Relaxed crystal structures

Na2MnSn (P6/mmm), relaxed in r2SCAN:
{"group": "P6/mmm", "cell": {"a": 5.638, "c": 5.194}, "sites": [["Sn", "1a", 0, 0, 0], ["Mn", "1b", 0, 0, 0.5], ["Na", "2c", "1/3", "2/3", 0]]}

Na3Mn2Sn2 (P6/mmm), relaxed in r2SCAN:
{"group": "P6/mmm", "cell": {"a": 11.152, "c": 5.179}, "sites": [["Sn", "1a", 0, 0, 0], ["Sn", "3f", 0.5, 0, 0], ["Mn", "1b", 0, 0, 0.5], ["Mn", "3g", 0.5, 0, 0.5], ["Na", "6l", 0.1784, 0.3568, 0]]}

CsLi2Mn3Sn3 (Cmmm), relaxed in r2SCAN:
{"group": "Cmmm", "cell": {"a": 10.436, "b": 12.345, "c": 5.217}, "sites": [["Cs", "2a", 0, 0, 0], ["Li", "4i", 0, 0.2803, 0], ["Mn", "2c", 0.5, 0, 0.5], ["Mn", "4f", 0.25, 0.25, 0.5], ["Sn", "2b", 0.5, 0, 0], ["Sn", "4e", 0.25, 0.25, 0]]}

Cs2NaMn3Sn3 (P6/mmm), relaxed in r2SCAN:
{"group": "P6/mmm", "cell": {"a": 12.784, "c": 5.044}, "sites": [["Cs", "1a", 0, 0, 0], ["Cs", "3f", 0.5, 0, 0], ["Na", "2c", "1/3", "2/3", 0], ["Sn", "6l", 0.1632, 0.3264, 0], ["Mn", "6m", 0.2066, 0.4132, 0.5]]}

Li3Mn2Sn2 (Cmmm), relaxed in r2SCAN:
{"group": "Cmmm", "cell": {"a": 8.055, "b": 10.821, "c": 4.896}, "sites": [["Li", "2a", 0, 0, 0], ["Li", "4e", 0.25, 0.25, 0], ["Mn", "4h", 0.1735, 0, 0.5], ["Sn", "4g", 0.325, 0, 0]]}

K3Mn2Sn2 (P6/mmm), relaxed in r2SCAN:
{"group": "P6/mmm", "cell": {"a": 12.71, "c": 5.15}, "sites": [["Sn", "1a", 0, 0, 0], ["Sn", "3f", 0.5, 0, 0], ["Mn", "1b", 0, 0, 0.5], ["Mn", "3g", 0.5, 0, 0.5], ["K", "6l", 0.1827, 0.3654, 0]]}

LuMn6Ga2Sn4 (P6/mmm), relaxed in r2SCAN:
{"group": "P6/mmm", "cell": {"a": 5.515, "c": 8.842}, "sites": [["Lu", "1a", 0, 0, 0], ["Mn", "6i", 0.5, 0, 0.2323], ["Ga", "2c", "1/3", "2/3", 0], ["Sn", "2d", "1/3", "2/3", 0.5], ["Sn", "2e", 0, 0, 0.335]]}
